Relaxed point defects in SrBaSiO4 (Pnma)

Each is one defect in a periodic cell, named by the atoms that it adds and removes. Nearby atoms may have rearranged, and its site needn't be the most stable one. Unless it was free, the lattice is the bulk crystal's, which may come from another functional.

O in place of one Ba atom (Ba15O65Si16Sr16, charge -1, atomic moments summing to 0.9 μB), loosely relaxed in r2SCAN:
112
Lattice="0 -7.5833 -10.4791 0 7.5833 -10.4791 12.2574 -7.5833 0" pbc="T T T"
O 8.011 -4.403 -20.039
Ba 2.676 -1.899 -18.558
Sr 6.17 -3.802 -18.363
Ba 9.666 -5.71 -18.071
O 10.405 -8.152 -17.29
O 0.417 -1.94 -17.253
O 0.648 1.887 -17.218
O 7.038 -5.751 -16.952
O 6.54 -1.915 -16.821
O 4.322 -3.376 -16.727
O 4.155 -0.765 -16.704
Si 5.028 -2.01 -16.129
Ba 3.457 -5.69 -15.907
Sr 0.289 0.014 -15.731
Ba 8.817 -1.935 -15.514
Si 7.191 -5.73 -15.326
O 7.983 -4.398 -14.768
O 7.989 -7.048 -14.742
O 5.707 -5.741 -14.585
O 5.172 -2.014 -14.499
O 11.366 -9.467 -14.347
O 11.875 -5.704 -14.274
O 1.866 -4.376 -14.096
O 1.826 0.527 -13.78
O 1.825 3.262 -13.816
Si 1.081 -5.702 -13.507
Si 1.036 1.898 -13.395
Ba 2.647 -1.883 -13.3
Sr 5.98 -0.001 -13.213
Sr 6.133 -3.827 -13.091
Sr 6.185 -7.565 -13.011
Ba 9.667 -5.694 -12.983
Si 11.168 -9.475 -12.728
Si 11.173 -1.927 -12.725
O 10.356 -10.802 -12.182
O 10.342 -8.17 -12.15
O 10.364 -0.595 -12.18
O 10.349 -3.229 -12.143
O 0.386 -1.899 -11.976
O 0.385 5.667 -11.964
O 0.948 -5.698 -11.885
O 0.697 1.917 -11.787
O 7.136 -5.693 -11.685
O 7.008 1.859 -11.747
O 6.543 -9.52 -11.603
O 6.509 -1.885 -11.629
O 4.274 -8.15 -11.415
O 4.241 -3.25 -11.434
O 4.211 -0.6 -11.403
Si 5.065 -9.484 -10.851
Si 5.037 -1.92 -10.876
Ba 3.377 1.902 -10.782
Ba 3.43 -5.701 -10.622
Sr 12.204 -11.391 -10.54
Sr 12.19 -7.586 -10.484
Sr 12.217 -0.013 -10.517
Sr 12.197 -3.781 -10.425
Ba 8.776 -9.494 -10.269
Ba 8.781 -1.898 -10.343
Si 7.252 -5.719 -10.057
Si 7.187 1.87 -10.122
O 8.009 -7.048 -9.461
O 8.05 -4.389 -9.482
O 7.973 0.54 -9.536
O 5.746 -5.679 -9.371
O 5.688 1.887 -9.405
O 5.241 -9.463 -9.232
O 5.215 -1.954 -9.246
O 11.76 -13.277 -9.118
O 11.327 -9.511 -9.073
O 11.253 -1.86 -9.071
O 1.786 -7.015 -8.873
O 11.849 -5.705 -8.947
O 1.779 -4.359 -8.866
O 1.875 0.549 -8.871
O 1.884 3.198 -8.852
Si 0.971 -5.693 -8.315
Si 1.097 1.876 -8.268
Ba 2.588 -1.889 -8.216
Sr 6.238 -3.829 -7.866
Sr 6.113 0.004 -7.926
Sr 5.968 -7.5 -7.699
Ba 9.622 -5.737 -7.644
Si 11.2 -9.513 -7.444
Si 11.16 -1.885 -7.44
O 10.404 -8.188 -6.867
O 10.357 -3.215 -6.876
O 10.421 -10.83 -6.847
O 0.455 -1.893 -6.763
O 0.962 1.865 -6.64
O 7.211 -5.682 -6.485
O 6.473 -1.928 -6.339
O 4.19 -0.582 -6.26
O 4.002 -3.085 -5.98
O 4.635 -4.339 -5.912
Si 5.068 -1.744 -5.564
Sr 12.243 -3.811 -5.252
Sr 0.241 -3.835 -5.246
Sr 0.009 -0.027 -5.232
Ba 8.856 -1.875 -4.995
Si 7.266 -5.672 -4.858
O 8.018 -7.013 -4.25
O 8.046 -4.347 -4.254
O 5.758 -5.673 -4.197
O 5.191 -1.793 -3.969
O 11.365 -9.522 -3.863
O 11.838 -5.707 -3.734
O 1.872 0.552 -3.595
Sr 6.06 -3.824 -2.659
Ba 2.641 -1.927 -2.75
Ba 9.557 -5.7 -2.401
O 4.246 -3.214 -0.936

O in place of one Ba atom (Ba15O65Si16Sr16, charge -3, atomic moments summing to 0.9 μB), loosely relaxed in r2SCAN:
112
Lattice="0 -7.5833 -10.4791 0 7.5833 -10.4791 12.2574 -7.5833 0" pbc="T T T"
O 8.101 -4.356 -20.031
Ba 2.694 -1.851 -18.589
Sr 6.249 -3.779 -18.365
Ba 9.721 -5.643 -18.11
O 10.338 -8.191 -17.435
O 0.399 -1.917 -17.34
O 0.699 1.939 -17.282
O 7.142 -5.694 -16.99
O 4.367 -3.357 -16.768
O 6.591 -1.912 -16.81
O 4.215 -0.751 -16.789
Si 5.058 -1.987 -16.158
Ba 3.491 -5.68 -15.948
Sr 0.04 0.059 -15.881
Sr 0.047 -3.748 -15.743
Ba 8.894 -1.934 -15.509
Si 7.244 -5.697 -15.362
O 8.019 -7.028 -14.788
O 8.004 -4.36 -14.785
O 5.747 -5.707 -14.652
O 5.158 -1.968 -14.526
O 11.278 -9.491 -14.399
O 11.783 -5.704 -14.434
O 1.638 0.53 -14.224
O 1.915 -4.333 -14.086
Si 1.117 -5.666 -13.537
O 1.635 3.216 -13.533
Si 0.853 1.78 -13.282
Ba 2.666 -1.67 -13.225
Sr 6.093 0.011 -13.201
Sr 6.161 -7.575 -13.124
Sr 6.12 -3.816 -13.144
Ba 9.675 -5.661 -12.944
Si 11.123 -9.495 -12.774
Si 11.171 -1.839 -12.755
O 10.349 -10.832 -12.192
O 10.281 -8.218 -12.183
O 10.275 -3.097 -12.206
O 10.396 -0.491 -12.209
O 1.891 0.798 -12.213
O 0.356 -1.92 -12.069
O 12.063 -5.628 -11.956
O 0.38 5.728 -11.985
O 0.949 -5.682 -11.917
O 6.574 -9.5 -11.673
O 6.992 -5.686 -11.684
O 6.61 -1.927 -11.698
O 7.069 1.922 -11.742
O 4.292 -8.15 -11.458
O 4.305 -3.215 -11.427
O 4.398 -0.566 -11.394
Si 5.105 -9.475 -10.91
Si 5.164 -1.918 -10.887
Ba 3.462 -5.679 -10.719
Ba 3.553 1.927 -10.661
Sr 12.239 -11.348 -10.571
Sr 0.056 0.034 -10.578
Sr 12.211 -3.79 -10.54
Ba 8.809 -9.448 -10.306
Ba 8.775 -1.925 -10.31
Si 7.163 -5.69 -10.059
Si 7.294 1.907 -10.124
O 8.108 0.584 -9.579
O 7.956 -7.023 -9.499
O 7.964 -4.371 -9.485
O 5.825 1.897 -9.361
O 5.289 -9.478 -9.288
O 5.673 -5.695 -9.334
O 5.386 -1.945 -9.27
O 11.802 -13.238 -9.155
O 11.251 -1.908 -9.152
O 11.343 -9.497 -9.096
O 1.839 -4.341 -8.954
O 1.817 -6.994 -8.93
O 11.881 -5.687 -8.949
O 1.889 3.253 -8.898
O 1.936 0.606 -8.83
Si 1.024 -5.654 -8.375
Si 1.123 1.926 -8.28
Ba 2.709 -1.886 -8.16
Sr 6.265 -0.021 -7.898
Sr 6.042 -7.533 -7.745
Ba 9.608 -5.714 -7.718
Sr 6.007 -3.876 -7.718
Si 11.241 -9.496 -7.464
Si 11.144 -1.927 -7.527
O 10.461 -10.806 -6.851
O 10.44 -8.166 -6.894
O 10.38 -3.252 -6.921
O 0.493 -1.881 -6.783
O 1.005 1.952 -6.648
O 7.212 -5.704 -6.498
O 4.145 -3.03 -6.274
O 6.541 -1.9 -6.337
O 4.347 -0.423 -6.313
Si 5.016 -1.791 -5.681
Sr 0.053 0.017 -5.287
Sr 0.336 -3.848 -5.2
Ba 8.821 -1.9 -5.063
Si 7.29 -5.702 -4.869
O 8.101 -7.026 -4.29
O 8.073 -4.359 -4.296
O 5.814 -5.709 -4.187
O 5.133 -1.793 -4.049
O 11.411 -9.436 -3.889
O 11.885 -5.664 -3.789
O 1.911 0.582 -3.617
Sr 6.047 -3.81 -2.761
Ba 2.637 -1.983 -2.79
Ba 9.601 -5.669 -2.453
O 4.288 -3.204 -0.991
Sr 12.211 -7.569 -0.056

O in place of one Ba atom (Ba15O65Si16Sr16, charge +1, atomic moments summing to 0.9 μB), loosely relaxed in r2SCAN:
112
Lattice="0 -7.5833 -10.4791 0 7.5833 -10.4791 12.2574 -7.5833 0" pbc="T T T"
O 7.964 -4.412 -20.108
Ba 2.688 -1.877 -18.518
Sr 6.142 -3.805 -18.372
Ba 9.633 -5.706 -18.119
O 10.428 -8.136 -17.316
O 0.416 -1.944 -17.268
O 0.649 1.905 -17.217
O 7.004 -5.74 -16.953
O 6.539 -1.929 -16.826
O 4.294 -3.344 -16.698
O 4.202 -0.706 -16.664
Si 5.039 -1.995 -16.117
Ba 3.463 -5.732 -15.923
Sr 0.247 0.004 -15.806
Ba 8.895 -9.402 -15.484
Ba 8.774 -1.914 -15.504
Si 7.181 -5.703 -15.33
O 7.976 -4.37 -14.777
O 7.99 -7.015 -14.749
O 5.699 -5.722 -14.584
O 5.182 -1.993 -14.489
O 11.404 -9.437 -14.346
O 11.891 -5.733 -14.256
O 1.867 -4.405 -14.122
O 1.879 3.205 -13.852
O 1.934 0.597 -13.825
Si 1.066 -5.714 -13.521
Si 1.019 1.888 -13.39
Ba 2.644 -2.008 -13.312
Sr 5.831 0.014 -13.195
Sr 6.142 -3.81 -13.079
Sr 6.192 -7.545 -13.02
Ba 9.629 -5.693 -12.957
Si 11.182 -9.461 -12.729
Si 11.182 -1.94 -12.746
O 10.364 -10.794 -12.197
O 10.374 -0.604 -12.207
O 10.367 -8.155 -12.14
O 10.382 -3.246 -12.14
O 0.405 -1.881 -11.982
O 0.419 5.649 -12.024
O 0.937 -5.696 -11.899
O 0.766 1.897 -11.793
O 7.132 -5.687 -11.703
O 6.462 -1.808 -11.657
O 6.938 1.778 -11.739
O 6.557 -9.436 -11.521
O 4.247 -8.142 -11.439
O 4.238 -3.243 -11.447
O 4.127 -0.6 -11.427
Si 4.995 -1.89 -10.889
Si 5.052 -9.439 -10.823
Ba 3.427 1.908 -10.69
Ba 3.416 -5.703 -10.64
Sr 12.216 -11.387 -10.536
Sr 12.22 -7.613 -10.437
Sr 12.231 -3.758 -10.417
Ba 8.759 -1.899 -10.36
Ba 8.817 -9.468 -10.227
Si 7.234 -5.713 -10.076
Si 7.154 1.821 -10.109
O 8.021 -7.023 -9.476
O 7.988 -4.358 -9.505
O 7.964 0.518 -9.514
O 5.725 -5.72 -9.395
O 5.678 1.837 -9.356
O 5.173 -1.915 -9.261
O 5.199 -9.421 -9.204
O 11.762 -13.277 -9.124
O 11.313 -9.504 -9.067
O 11.257 -1.868 -9.093
O 11.895 -5.696 -8.971
O 1.781 -7.017 -8.867
O 1.787 -4.361 -8.865
O 1.913 0.548 -8.827
O 1.919 3.202 -8.839
Si 0.97 -5.691 -8.318
Si 1.125 1.883 -8.255
Ba 2.59 -1.92 -8.133
Sr 6.11 -3.831 -7.943
Sr 6.127 -0.048 -7.864
Sr 6.027 -7.522 -7.734
Ba 9.656 -5.682 -7.742
Si 11.161 -1.887 -7.462
Si 11.159 -9.495 -7.439
O 10.365 -10.809 -6.85
O 10.367 -8.164 -6.868
O 10.359 -3.207 -6.884
O 0.413 -1.899 -6.755
O 7.265 -5.563 -6.562
O 0.966 1.873 -6.632
O 6.572 -2.015 -6.331
O 4.185 -0.874 -6.141
O 4.274 -3.394 -5.89
O 4.704 -4.84 -5.683
Si 5.196 -1.952 -5.485
Sr 0.109 -3.833 -5.289
Sr 12.242 -3.814 -5.264
Sr 12.254 -7.608 -5.245
Si 7.276 -5.497 -4.97
O 5.565 -5.122 -4.541
O 7.631 -6.891 -4.234
O 8.043 -4.296 -4.208
O 11.335 -9.542 -3.888
O 5.367 -1.914 -3.896
O 11.815 -5.712 -3.737
O 1.86 0.538 -3.609
Ba 2.712 -1.857 -2.786
Ba 9.57 -5.71 -2.371
Sr 6.23 -3.746 -2.442
O 4.292 -3.201 -0.924
Sr 12.232 -7.601 -0.053

O in place of one Sr atom (Ba16O65Si16Sr15, charge -2), loosely relaxed in r2SCAN:
112
Lattice="0 -7.5833 -10.4791 0 7.5833 -10.4791 12.2574 -7.5833 0" pbc="T T T"
O 7.931 -4.365 -20.001
Ba 2.638 -1.884 -18.558
Sr 6.155 -3.761 -18.323
Ba 9.536 -5.765 -18.232
O 10.295 -8.224 -17.331
O 0.333 -1.95 -17.273
O 1.079 1.899 -17.074
O 7.025 -5.687 -16.938
O 6.581 -1.877 -16.796
O 4.29 -3.203 -16.72
O 4.276 -0.572 -16.67
Si 5.076 -1.893 -16.103
Ba 3.492 -5.678 -16.044
Sr 0.006 -0.026 -15.781
Ba 8.863 -1.865 -15.409
Si 7.189 -5.679 -15.314
O 7.976 -7.007 -14.738
O 7.987 -4.361 -14.737
O 5.692 -5.679 -14.601
O 5.201 -1.918 -14.476
O 1.963 -4.301 -14.37
O 11.382 -9.452 -14.306
O 11.858 -5.724 -14.266
O 1.881 0.536 -14.081
O 1.898 3.194 -14.063
Si 1.243 -5.563 -13.564
Si 1.081 1.868 -13.518
Ba 2.644 -1.955 -13.265
Sr 6.081 -7.595 -13.125
Sr 6.13 -3.81 -13.067
Sr 6.189 -0.03 -13.098
Ba 9.612 -5.701 -12.914
Si 11.148 -1.941 -12.799
Si 11.193 -9.482 -12.684
O 10.017 -0.776 -12.586
O 10.436 -3.32 -12.203
O 10.364 -10.794 -12.146
O 10.382 -8.159 -12.121
O 1.301 -5.275 -11.988
O 0.301 5.789 -12.001
O 0.409 -1.914 -11.937
O 0.91 1.872 -11.895
O 7.063 -5.732 -11.707
O 6.968 1.888 -11.692
O 6.548 -9.492 -11.609
O 6.543 -1.913 -11.579
O 4.274 -8.171 -11.46
O 4.265 -0.574 -11.453
O 4.257 -3.226 -11.44
Si 5.064 -9.483 -10.869
Si 5.052 -1.902 -10.872
Ba 3.484 -5.761 -10.671
Ba 3.44 1.889 -10.712
Sr 12.25 -11.481 -10.47
Sr 12.243 -7.584 -10.477
Sr 0.024 3.91 -10.495
Ba 8.901 -1.79 -10.394
Ba 8.803 -9.506 -10.285
Si 7.243 -5.696 -10.083
Si 7.118 1.897 -10.071
O 11.135 -13.576 -9.906
O 8.033 -7.023 -9.499
O 8.05 -4.365 -9.548
O 7.891 0.56 -9.51
O 5.766 -5.68 -9.337
O 5.64 1.914 -9.319
O 5.233 -9.453 -9.245
O 5.182 -1.892 -9.244
O 11.29 -9.458 -9.075
O 11.862 -5.665 -9.019
O 11.036 -2.249 -8.986
O 1.884 0.572 -8.854
O 1.919 -4.36 -8.85
O 1.912 3.213 -8.833
O 2.195 -6.973 -8.671
O 11.913 -13.31 -8.633
Si 1.083 1.9 -8.285
Si 1.307 -5.726 -8.202
Ba 2.659 -1.9 -8.084
Sr 6.2 -3.766 -7.88
Sr 6.15 -7.559 -7.823
Sr 6.111 -0.015 -7.843
Ba 9.638 -5.66 -7.685
Si 11.164 -9.467 -7.447
Si 11.041 -2.01 -7.402
O 10.37 -10.801 -6.89
O 10.396 -8.137 -6.839
O 0.419 -1.888 -6.765
O 0.904 1.875 -6.662
O 10.281 -3.274 -6.64
O 7.11 -5.64 -6.431
O 4.266 -3.255 -6.254
O 6.537 -1.897 -6.318
O 4.223 -0.612 -6.231
Si 5.024 -1.927 -5.64
Ba 3.52 -5.708 -5.392
Sr 0.033 -3.829 -5.301
Sr 12.223 -3.814 -5.232
Sr 0.042 -0.003 -5.188
Ba 8.779 -1.911 -4.922
Si 7.259 -5.669 -4.8
O 8.054 -6.992 -4.251
O 8.014 -4.352 -4.173
O 5.751 -5.707 -4.104
O 5.135 -1.931 -4.013
O 11.465 -9.588 -3.936
O 11.943 -5.67 -3.656
O 2.008 0.654 -3.616
Ba 2.548 -1.83 -2.705
Sr 6.096 -3.809 -2.609
Ba 9.705 -5.787 -2.231
O 4.244 -3.222 -0.93

O in place of one Sr atom (Ba16O65Si16Sr15, charge -4), relaxed in r2SCAN:
112
Lattice="0 -7.5833 -10.4791 0 7.5833 -10.4791 12.2574 -7.5833 0" pbc="T T T"
O 7.752 -4.341 -19.948
Ba 9.724 -5.744 -18.509
Ba 2.547 -1.861 -18.538
Sr 6.052 -3.753 -18.313
O 10.34 -8.191 -17.368
O 0.316 -2.002 -17.251
O 1.244 1.851 -17.058
O 6.892 -5.691 -16.951
O 6.458 -1.781 -16.869
O 4.258 -3.237 -16.659
O 4.084 -0.631 -16.518
Si 5.014 -1.9 -16.068
Sr 0.091 -0.011 -15.845
Ba 8.781 -1.89 -15.513
Si 7.114 -5.69 -15.341
O 7.913 -7.021 -14.79
O 7.911 -4.36 -14.787
O 5.643 -5.698 -14.558
O 5.265 -1.943 -14.451
O 11.357 -9.348 -14.378
O 1.901 -4.301 -14.424
O 11.868 -5.716 -14.344
O 1.844 0.541 -13.96
O 1.841 3.223 -13.96
Si 1.212 -5.571 -13.609
Si 1.019 1.88 -13.48
Ba 2.623 -1.967 -13.306
Sr 6.151 -7.576 -13.055
Sr 6.312 -0.07 -13.06
Ba 9.634 -5.702 -13.04
Sr 6.134 -3.836 -13.043
Si 11.142 -9.413 -12.757
Si 11.06 -2.005 -12.842
O 9.894 -0.875 -12.631
O 10.236 -10.69 -12.315
O 10.407 -3.376 -12.17
O 10.372 -8.084 -12.145
O 0.24 5.78 -12.095
O 1.31 -5.287 -12.043
O 0.353 -1.907 -12.003
O 0.779 1.893 -11.87
O 7.281 -5.712 -11.775
O 6.884 1.887 -11.649
O 6.529 -9.484 -11.519
O 4.239 -8.19 -11.518
O 4.204 -3.234 -11.481
O 6.508 -1.957 -11.522
O 4.253 -0.58 -11.499
Si 5.005 -9.495 -10.875
Si 4.99 -1.918 -10.879
Ba 3.421 -5.801 -10.704
Ba 3.402 1.864 -10.746
Sr 12.248 -11.535 -10.501
Sr 12.186 -7.584 -10.491
Sr 12.244 -3.67 -10.509
Ba 8.839 -9.589 -10.256
Ba 8.86 -1.872 -10.34
O 10.567 -13.024 -10.201
Si 7.336 -5.714 -10.136
Si 7.024 1.885 -10.028
O 5.801 -5.717 -9.599
O 8.07 -7.05 -9.505
O 8.057 -4.377 -9.504
O 7.808 0.539 -9.503
O 5.532 1.859 -9.291
O 5.056 -9.45 -9.247
O 5.053 -1.916 -9.249
O 11.335 -9.437 -9.08
O 11.796 -5.66 -9.014
O 11.081 -2.187 -9.016
O 1.821 0.563 -8.856
O 1.943 -7.052 -8.844
O 1.742 -4.344 -8.837
O 1.859 3.199 -8.829
Si 1.015 1.891 -8.281
Si 2.114 -5.693 -7.975
Ba 2.604 -1.915 -8.044
Sr 5.757 -3.965 -7.867
Sr 5.753 -7.412 -7.842
Sr 6.11 -0.07 -7.83
Ba 9.521 -5.684 -7.655
O 3.746 -5.577 -7.691
Si 11.174 -9.467 -7.46
Si 11.047 -1.996 -7.426
O 10.431 -10.839 -6.942
O 10.349 -8.173 -6.861
O 10.243 -3.255 -6.711
O 0.405 -1.835 -6.731
O 0.825 1.857 -6.659
O 6.98 -5.659 -6.426
O 6.447 -2.026 -6.369
O 4.261 -0.549 -6.185
O 4.059 -3.148 -6.021
Si 4.999 -1.892 -5.575
Ba 3.458 1.905 -5.594
Sr 0.12 -3.851 -5.373
Sr 12.172 -7.593 -5.15
Sr 12.111 -3.819 -5.207
Ba 3.584 -5.686 -5.116
Ba 8.728 -1.912 -5.004
Si 7.27 -5.685 -4.811
O 8.071 -7.026 -4.339
O 8.038 -4.35 -4.252
O 11.35 -9.692 -3.984
O 5.832 -5.724 -3.983
O 5.248 -1.855 -3.96
O 11.902 -5.681 -3.655
O 1.955 0.64 -3.679
Ba 2.546 -1.826 -2.758
Sr 6.216 -3.782 -2.578
Ba 9.748 -5.787 -2.046
O 4.233 -3.244 -0.984

O in place of one Sr atom (Ba16O65Si16Sr15, charge -1, atomic moments summing to 0.9 μB), loosely relaxed in r2SCAN:
112
Lattice="0 -7.5833 -10.4791 0 7.5833 -10.4791 12.2574 -7.5833 0" pbc="T T T"
O 8.018 -4.374 -19.978
O 12.217 -6.614 -19.298
Ba 2.667 -1.894 -18.476
Sr 6.17 -3.757 -18.335
Ba 9.547 -5.759 -18.142
O 10.283 -8.201 -17.326
O 0.338 -1.897 -17.247
O 0.867 1.898 -17.076
O 7.101 -5.687 -16.953
O 6.584 -1.863 -16.826
O 4.32 -3.227 -16.7
O 4.264 -0.603 -16.593
Si 5.106 -1.915 -16.083
Ba 3.475 -5.68 -16.022
Sr 12.196 -7.606 -15.702
Ba 8.846 -1.86 -15.451
Si 7.221 -5.68 -15.32
O 8.012 -7.001 -14.739
O 7.998 -4.351 -14.739
O 5.715 -5.698 -14.633
O 5.269 -1.949 -14.46
O 11.29 -9.45 -14.323
O 1.945 -4.294 -14.287
O 11.847 -5.688 -14.22
O 1.864 0.565 -14.087
O 1.897 3.216 -14.084
Si 1.204 -5.589 -13.56
Si 1.086 1.901 -13.507
Ba 2.68 -1.893 -13.325
Sr 6.108 -7.614 -13.14
Sr 6.124 -3.83 -13.062
Sr 6.227 -0.045 -13.078
Ba 9.6 -5.651 -12.877
Si 11.128 -1.88 -12.779
Si 11.153 -9.447 -12.702
O 10.005 -0.716 -12.524
O 10.434 -3.272 -12.188
O 10.361 -10.774 -12.134
O 10.359 -8.131 -12.114
O 1.214 -5.381 -11.965
O 0.404 -1.859 -12.018
O 0.299 5.83 -12.008
O 0.948 1.91 -11.882
O 7.052 -5.75 -11.713
O 7.045 1.885 -11.682
O 6.539 -9.506 -11.603
O 6.523 -1.94 -11.56
O 4.278 -8.152 -11.464
O 4.263 -0.565 -11.478
O 4.211 -3.22 -11.435
Si 5.05 -9.48 -10.872
Si 5.024 -1.899 -10.875
Ba 3.478 -5.744 -10.696
Ba 3.455 1.903 -10.689
Sr 0.016 -3.796 -10.602
Sr 12.252 -7.544 -10.5
Sr 0.024 3.945 -10.491
Ba 8.885 -1.826 -10.378
Ba 8.791 -9.467 -10.263
Si 7.225 -5.702 -10.088
Si 7.19 1.896 -10.059
O 11.427 -13.607 -9.742
O 8.047 -4.379 -9.555
O 7.987 -7.031 -9.478
O 7.955 0.564 -9.468
O 5.738 -5.649 -9.369
O 5.699 1.925 -9.337
O 5.209 -9.464 -9.248
O 5.145 -1.876 -9.246
O 11.365 -9.476 -9.111
O 11.854 -5.641 -9.02
O 11.066 -2.192 -8.988
O 1.643 -4.391 -8.874
O 1.869 0.584 -8.842
O 1.913 3.228 -8.817
O 2.585 -6.811 -8.343
Si 1.072 1.919 -8.278
Si 1.387 -5.777 -8.113
Ba 2.637 -1.888 -8.104
Sr 6.18 -3.762 -7.896
Sr 6.05 -7.533 -7.838
Sr 6.1 -0.007 -7.85
Ba 9.612 -5.668 -7.687
Si 11.197 -9.492 -7.485
Si 11.054 -1.975 -7.402
O 10.418 -10.849 -6.952
O 10.387 -8.179 -6.901
O 0.428 -1.891 -6.756
O 10.297 -3.258 -6.671
O 0.886 1.9 -6.657
O 7.05 -5.638 -6.453
O 4.234 -3.264 -6.282
O 6.506 -1.896 -6.338
O 4.195 -0.616 -6.248
Si 4.993 -1.936 -5.66
Ba 3.505 -5.731 -5.405
Sr 0.016 -3.775 -5.23
Sr 12.233 -3.787 -5.233
Sr 0.023 0.006 -5.226
Ba 8.736 -1.918 -4.959
Si 7.212 -5.674 -4.828
O 8.034 -6.992 -4.297
O 7.967 -4.356 -4.201
O 5.719 -5.733 -4.101
O 5.115 -1.943 -4.032
O 11.417 -9.519 -3.924
O 11.92 -5.662 -3.693
O 1.975 0.648 -3.645
Ba 2.539 -1.824 -2.725
Sr 6.071 -3.822 -2.607
Ba 9.642 -5.756 -2.383
O 4.226 -3.211 -0.944

O in place of one Sr atom (Ba16O65Si16Sr15, charge -3, atomic moments summing to 0.9 μB), relaxed in r2SCAN:
112
Lattice="0 -7.5833 -10.4791 0 7.5833 -10.4791 12.2574 -7.5833 0" pbc="T T T"
O 7.796 -4.375 -19.969
Ba 2.669 -1.823 -18.56
Ba 9.756 -5.744 -18.441
Sr 6.144 -3.834 -18.268
O 10.268 -8.261 -17.352
O 0.346 -1.925 -17.348
O 1.049 2.095 -16.987
O 7.143 -5.719 -16.918
O 6.571 -1.942 -16.757
O 4.26 -3.248 -16.712
O 4.291 -0.621 -16.66
Si 5.056 -1.948 -16.085
Ba 3.51 -5.717 -16.021
Sr 0.036 0.085 -15.917
Sr 0.098 -3.739 -15.699
Ba 8.862 -1.907 -15.406
Ba 8.873 -9.551 -15.295
Si 7.255 -5.717 -15.293
O 8.023 -7.039 -14.68
O 8.005 -4.381 -14.686
O 5.733 -5.728 -14.62
O 5.151 -1.976 -14.457
O 11.7 -9.267 -14.387
O 11.89 -5.702 -14.253
O 2.027 -4.336 -14.272
O 1.926 0.558 -14.103
O 1.921 3.219 -14.008
Si 1.241 -5.603 -13.54
Si 1.115 1.867 -13.513
Ba 2.586 -1.938 -13.24
Sr 6.105 -7.612 -13.09
Sr 6.08 -3.86 -13.067
Sr 6.115 -0.06 -13.108
Ba 9.648 -5.681 -12.89
Si 11.244 -9.402 -12.825
O 10.141 -10.591 -12.722
Si 11.162 -1.859 -12.74
O 10.055 -0.691 -12.469
O 10.523 -8.063 -12.185
O 10.441 -3.265 -12.214
O 1.24 -5.423 -11.948
O 0.329 -2.072 -11.896
O 0.943 1.832 -11.885
O 0.319 5.811 -11.934
O 7.081 -5.745 -11.703
O 6.849 1.86 -11.676
O 6.54 -9.536 -11.607
O 6.516 -1.943 -11.604
O 4.28 -8.181 -11.403
O 4.245 -3.264 -11.399
O 4.227 -0.62 -11.421
Si 5.068 -9.518 -10.851
Si 5.045 -1.935 -10.852
Ba 3.461 1.872 -10.701
Ba 3.446 -5.745 -10.568
Sr 0.022 -0.062 -10.464
Sr 0.006 3.878 -10.496
O 9.861 -12.28 -10.359
Sr 12.189 -11.639 -10.401
Ba 8.909 -9.686 -10.443
Ba 8.862 -1.829 -10.399
Si 7.265 -5.741 -10.078
Si 7.068 1.841 -10.065
O 8.058 -7.07 -9.515
O 8.063 -4.403 -9.536
O 7.897 0.532 -9.539
O 5.788 -5.721 -9.337
O 5.617 1.815 -9.257
O 5.232 -9.522 -9.229
O 5.236 -1.917 -9.229
O 11.296 -9.452 -9.053
O 11.877 -5.699 -9.015
O 10.959 -2.344 -8.975
O 1.905 3.227 -8.862
O 12.157 -13.569 -8.833
O 1.898 -4.285 -8.827
O 1.914 0.579 -8.838
O 2.487 -6.792 -8.294
Si 1.103 1.908 -8.29
Si 1.307 -5.664 -8.119
Ba 2.688 -1.904 -8.059
Sr 6.204 -3.806 -7.858
Sr 6.173 -7.632 -7.847
Sr 6.25 -0.064 -7.776
Ba 9.648 -5.666 -7.692
Si 11.172 -9.458 -7.429
Si 11.03 -2.042 -7.4
O 10.407 -10.799 -6.848
O 10.382 -8.137 -6.818
O 0.427 -1.841 -6.744
O 0.941 1.911 -6.665
O 10.347 -3.31 -6.567
O 7.067 -5.715 -6.46
O 4.293 -3.26 -6.235
O 6.591 -1.957 -6.246
O 4.303 -0.616 -6.228
Si 5.06 -1.944 -5.612
Ba 3.491 -5.749 -5.514
Sr 0.052 -3.743 -5.202
Sr 0.023 0.046 -5.209
Si 7.191 -5.729 -4.83
O 7.974 -7.056 -4.268
O 7.943 -4.405 -4.226
O 5.691 -5.751 -4.126
O 5.119 -1.923 -3.982
O 11.472 -9.468 -3.878
O 11.962 -5.627 -3.69
O 1.984 0.619 -3.644
Ba 2.547 -1.827 -2.683
Sr 6.042 -3.839 -2.64
Ba 9.635 -5.693 -2.369
O 4.227 -3.234 -0.931
